Relaxed surfaces of PbSn3O8 (C2/c)

Miller indices refer to the conventional cell with roughly a = 9.6 Å, b = 11.6 Å, c = 5.3 Å, beta = 90.2°. A slab's termination, or an adsorbate's site, needn't be the most stable one. Unless it was free, the lattice is the bulk crystal's, which may come from another functional.

A (110) slab (32 O, 4 Pb and 12 Sn atoms), relaxed in r2SCAN+rVV10:
48
Lattice="5.2817 0 0 -0.0779 7.5051 0 0 0 28.0137" pbc="T T F"
O 0.252 5.431 7.213
O 2.386 1.753 7.327
O 4.942 2.493 7.916
Pb 3.93 4.386 7.917
O 2.903 6.412 7.948
Sn 3.873 0.713 8.09
O 0.387 0.239 8.899
O 2.131 4.032 8.939
Sn 1.334 2.134 9.038
Sn 1.2 5.917 8.999
O 4.822 4.996 9.804
O 3.029 1.234 9.859
O 2.114 6.148 10.849
O 0.403 2.379 10.852
Sn 3.869 5.282 11.537
Sn 3.98 1.503 11.619
O 3.104 3.404 11.679
O 4.773 7.171 11.712
O 2.256 1.018 12.632
O 0.285 4.877 12.651
Sn 1.244 6.74 12.695
Pb 1.323 3.033 12.812
O 2.916 5.716 13.328
O 4.85 1.959 13.445
O 0.432 6.937 14.569
O 2.365 3.18 14.685
Pb 3.958 5.863 15.202
Sn 4.038 2.156 15.319
O 3.104 0.373 15.382
O 4.997 4.018 15.363
O 0.509 1.725 16.302
O 2.177 5.492 16.335
Sn 1.302 7.393 16.395
Sn 1.413 3.614 16.477
O 3.167 2.748 17.165
O 4.878 6.517 17.161
O 2.331 0.156 18.155
O 0.459 3.9 18.21
Sn 4.082 2.979 19.014
Sn 3.948 6.762 18.976
O 4.973 1.151 19.115
O 3.151 4.864 19.075
Sn 1.487 0.678 19.924
O 2.379 2.484 20.065
Pb 1.352 4.51 20.097
O 0.339 6.403 20.098
O 2.895 7.143 20.687
O 5.029 3.465 20.8

A (221) slab (64 O, 8 Pb and 24 Sn atoms), relaxed in r2SCAN+rVV10:
96
Lattice="7.5055 0 0 1.4996 12.8071 0 0 0 26.1619" pbc="T T F"
O 2.571 1.328 7.257
O 0.916 5.473 7.54
O 5.386 11.537 7.486
O 6.728 7.933 7.558
O 3.658 4.225 7.653
O 8.401 10.566 7.707
O 5.489 1.61 8.216
O 2.47 7.935 8.191
Sn 2.721 5.844 8.284
Pb 7.21 12.155 8.315
Sn 3.738 12.428 8.254
O 0.294 0.347 8.447
Sn 6.721 6.038 8.389
Sn 3.568 2.464 8.547
O 4.711 6.566 8.484
Pb 4.605 8.732 8.685
Sn 8.157 8.864 8.727
Sn 7.325 2.279 8.898
O 6.425 4.133 9.115
O 3.431 10.578 9.141
O 1.627 3.028 9.398
O 6.324 9.657 9.527
O 3.226 0.631 9.711
O 7.652 7.08 9.872
O 2.639 5.645 10.294
O 3.979 3.146 10.515
O 7.192 12.109 10.474
O 1.144 9.631 10.638
O 3.876 8.449 10.764
O 6.884 2.014 10.85
Sn 2.126 3.842 11.235
Sn 2.985 10.262 11.202
Pb 5.797 3.838 11.346
O 5.496 5.974 11.337
Sn 6.778 10.277 11.408
O 2.517 12.273 11.35
O 7.836 4.685 11.669
Sn 3.63 6.704 11.749
O 4.88 11.002 11.693
Pb 3.059 0.331 11.771
Sn 7.425 6.699 11.838
Sn 6.753 0.273 11.92
O 1.979 2.142 12.319
O 6.525 8.488 12.303
O 4.898 1.069 12.543
O 1.75 7.333 12.45
O 3.224 4.861 12.685
O 7.686 11.335 12.932
O 2.764 9.961 13.23
O 5.726 3.628 13.477
O 4.053 7.42 13.619
O 7.2 1.156 13.712
O 6.972 6.347 13.843
O 2.425 0.002 13.859
Sn 2.197 8.216 14.242
Sn 1.525 1.79 14.324
Sn 5.32 1.785 14.413
Pb 5.891 8.158 14.391
O 1.114 3.804 14.493
O 5.57 10.294 14.469
O 3.454 2.515 14.825
Pb 3.153 4.651 14.816
O 7.933 9.023 14.812
Sn 3.672 11.02 14.754
Sn 6.824 4.647 14.927
Sn 7.465 11.034 14.96
O 2.066 6.475 15.312
O 5.075 0.04 15.398
O 1.801 11.665 15.524
O 4.971 5.343 15.647
O 3.257 9.188 15.688
O 6.311 2.845 15.868
O 1.298 1.409 16.29
O 5.724 7.858 16.451
O 4.126 11.639 16.635
O 7.323 5.461 16.764
O 2.525 4.356 17.047
O 7.018 10.718 17.021
Sn 1.625 6.21 17.264
Sn 2.293 12.432 17.435
Pb 5.845 12.564 17.477
Sn 5.382 6.025 17.615
O 4.239 1.923 17.678
O 1.151 8.142 17.715
Sn 2.23 2.451 17.773
Pb 3.24 9.141 17.847
Sn 6.229 2.645 17.877
O 3.461 6.879 17.946
Sn 6.712 8.869 17.908
O 6.481 0.555 17.971
O 5.292 4.265 18.509
O 2.049 10.73 18.455
O 2.223 0.556 18.604
O 0.528 3.017 18.622
O 5.064 9.759 18.676
O 6.379 7.161 18.904

A (010) slab (32 O, 4 Pb and 12 Sn atoms), relaxed in r2SCAN+rVV10:
48
Lattice="5.2817 0 0 -0.1559 9.58 0 0 0 24.7736" pbc="T T F"
O 2.873 1.25 7.142
O 4.893 8.33 7.142
O 5.036 3.636 7.199
O 2.73 5.944 7.199
Pb 1.32 0 7.724
Sn 1.242 4.79 7.788
Sn 3.923 2.455 8.47
Sn 3.844 7.125 8.47
O 2.23 3.515 8.925
O 0.255 6.065 8.925
O 0.258 1.32 8.986
O 2.227 8.26 8.986
O 2.939 1.335 10.021
O 4.827 8.245 10.021
O 4.819 3.523 10.11
O 2.948 6.057 10.11
Sn 1.258 2.432 10.484
Sn 1.227 7.148 10.484
Pb 3.961 0 11.314
Sn 3.883 4.79 11.416
O 0.45 1.138 11.81
O 2.185 3.685 11.757
O 0.3 5.895 11.757
O 2.035 8.442 11.81
O 3.019 1.105 13.017
O 4.754 3.652 12.964
O 3.013 5.928 12.964
O 4.748 8.475 13.017
Sn 1.32 0 13.358
Pb 1.242 4.79 13.46
Sn 3.946 2.358 14.289
Sn 3.821 7.222 14.289
O 0.385 1.267 14.664
O 2.1 8.313 14.664
O 2.264 3.455 14.752
O 0.221 6.125 14.752
O 2.974 1.275 15.849
O 4.945 3.47 15.788
O 2.821 6.11 15.788
O 4.792 8.305 15.849
Sn 1.281 2.335 16.304
Sn 1.204 7.245 16.304
Sn 3.961 0 16.986
Pb 3.883 4.79 17.049
O 0.167 1.154 17.575
O 2.33 3.54 17.631
O 0.155 6.04 17.631
O 2.318 8.426 17.575

A (22-1) slab (64 O, 8 Pb and 24 Sn atoms), relaxed in r2SCAN+rVV10:
96
Lattice="7.5055 0 0 -1.2803 12.9585 0 0 0 26.0305" pbc="T T F"
O 2.556 1.487 7.253
O 5.712 7.964 7.271
O -0.32 11.904 7.511
O 4.14 5.51 7.597
O 4.345 11.047 7.645
O 1.382 4.343 7.698
O 2.572 8.071 8.117
O 7.162 1.739 8.203
Pb 1.542 12.618 8.237
Sn 2.338 5.958 8.282
Sn 5.85 6.234 8.316
Sn 5.497 12.567 8.262
O 4.915 0.554 8.449
O 0.356 6.841 8.484
Pb 4.538 9.16 8.497
Sn 1.562 2.583 8.61
Sn 5.345 2.504 8.836
Sn 0.81 8.809 8.88
O 6.235 4.356 9.123
O 1.843 10.63 9.106
O 3.519 3.167 9.329
O -0.902 9.664 9.419
O 1.902 0.804 9.817
O 5.065 7.261 9.841
O 2.518 5.849 10.292
O 5.659 12.266 10.257
O 1.095 3.365 10.519
O 4.184 9.868 10.588
O 5.83 2.305 10.789
O 1.435 8.618 10.805
Sn 6.848 4.075 11.193
Sn 2.344 10.449 11.205
Sn 6.098 10.462 11.243
O 2.743 12.475 11.209
Pb 3.096 3.958 11.299
O -0.233 6.09 11.352
O 0.451 11.279 11.588
O 4.985 4.896 11.687
Sn 2.162 0.347 11.752
Pb 5.888 0.389 11.768
Sn 1.607 6.842 11.818
Sn 5.379 6.937 11.768
O 3.232 2.064 12.243
O 6.296 8.724 12.274
O 0.405 1.051 12.434
O 3.52 7.507 12.359
O 2.034 5.072 12.837
O 5.212 11.488 12.81
O 7.026 3.683 13.194
O 2.567 10.225 13.22
O 1.15 7.704 13.596
O 5.54 1.247 13.671
O 2.763 0.03 13.756
O 5.828 6.691 13.788
Sn -0.052 1.912 14.213
Sn 3.681 1.818 14.263
O 4.075 3.858 14.344
Sn -0.607 8.408 14.279
Pb 3.172 8.365 14.263
O -0.177 10.434 14.443
O 1.787 2.664 14.679
Pb 5.964 4.796 14.732
Sn 2.212 4.679 14.837
O 5.036 9.238 14.822
Sn 1.681 11.251 14.788
Sn 5.436 11.265 14.826
O 0.12 0.137 15.225
O 3.23 6.449 15.242
O 3.596 11.845 15.442
O 0.459 5.389 15.512
O 6.542 2.906 15.738
O 2.121 9.447 15.773
O 3.995 1.493 16.189
O -0.347 7.951 16.213
O 1.176 12.049 16.611
O 5.541 5.588 16.701
O 2.825 4.399 16.907
O 5.937 11.083 16.925
Sn 3.715 6.25 17.194
Sn -0.535 12.904 17.15
Sn -0.007 6.171 17.421
O 1.199 1.913 17.546
Pb 3.241 12.553 17.533
O 4.144 8.201 17.582
Sn 3.21 2.52 17.714
Sn 6.722 2.796 17.748
O 1.898 7.016 17.827
Sn 2.283 9.146 17.769
Pb 6.237 9.095 17.793
O 6.488 0.684 17.914
O 0.173 4.411 18.333
O 4.92 3.244 18.433
O 3.435 10.666 18.385
O 0.595 9.809 18.519
O 3.348 0.791 18.759
O 6.504 7.267 18.778

A (110) slab (48 O, 6 Pb and 18 Sn atoms), relaxed in r2SCAN+rVV10 with the first 28 atoms held:
72
Lattice="5.2817 0 0 -0.0779 7.5051 0 0 0 35.3888" pbc="T T F"
O 2.92 5.711 13.312
O 4.835 1.955 13.429
O 0.447 6.941 14.585
O 2.362 3.185 14.701
Pb 3.961 5.843 15.163
Sn 4.041 2.134 15.295
O 3.105 0.353 15.406
O 5.003 4 15.376
O 0.507 1.711 16.311
O 2.194 5.478 16.349
Sn 1.32 7.387 16.443
Sn 1.401 3.611 16.519
O 3.148 2.691 17.124
O 4.895 6.455 17.099
O 2.29 0.091 18.265
O 0.464 3.832 18.29
Sn 4.039 2.9 18.946
Sn 3.959 6.676 18.87
O 3.166 4.809 19.04
O 4.931 1.071 19.078
O 2.332 2.428 19.983
O 0.357 6.287 20.012
Sn 1.396 0.647 20.093
Pb 1.398 4.444 20.225
O 2.998 7.102 20.688
O 4.913 3.346 20.804
O 0.603 0.826 21.96
O 2.44 4.576 22.076
O 0.253 5.437 7.21
O 2.383 1.759 7.325
O 4.941 2.498 7.912
Pb 3.93 4.391 7.908
O 2.902 6.417 7.943
Sn 3.872 0.718 8.083
O 0.384 0.245 8.896
O 2.133 4.038 8.935
Sn 1.332 2.141 9.038
Sn 1.201 5.923 8.998
O 4.824 4.996 9.795
O 3.025 1.232 9.852
O 2.109 6.15 10.849
O 0.405 2.382 10.854
Sn 3.868 5.279 11.524
Sn 3.977 1.503 11.606
O 3.099 3.404 11.671
O 4.77 7.17 11.709
O 2.258 1.018 12.636
O 0.278 4.877 12.658
Sn 1.238 6.744 12.705
Pb 1.327 3.034 12.829
Pb 4.033 7.252 22.56
Sn 4.122 3.543 22.684
O 5.082 5.409 22.731
O 3.179 1.763 22.753
O 0.589 3.117 23.68
O 2.261 6.883 23.718
Sn 1.461 1.278 23.783
Sn 1.491 5.008 23.865
O 5.033 0.4 24.535
O 3.25 4.137 24.539
O 2.413 1.55 25.537
O 0.535 5.291 25.593
Sn 4.106 0.641 26.351
Sn 4.159 4.363 26.391
O 5.053 2.537 26.492
O 3.227 6.249 26.454
Sn 1.565 2.064 27.306
O 2.457 3.87 27.446
O 0.497 0.284 27.477
Pb 1.43 5.896 27.481
O 3.054 1.023 28.064
O 5.106 4.849 28.179
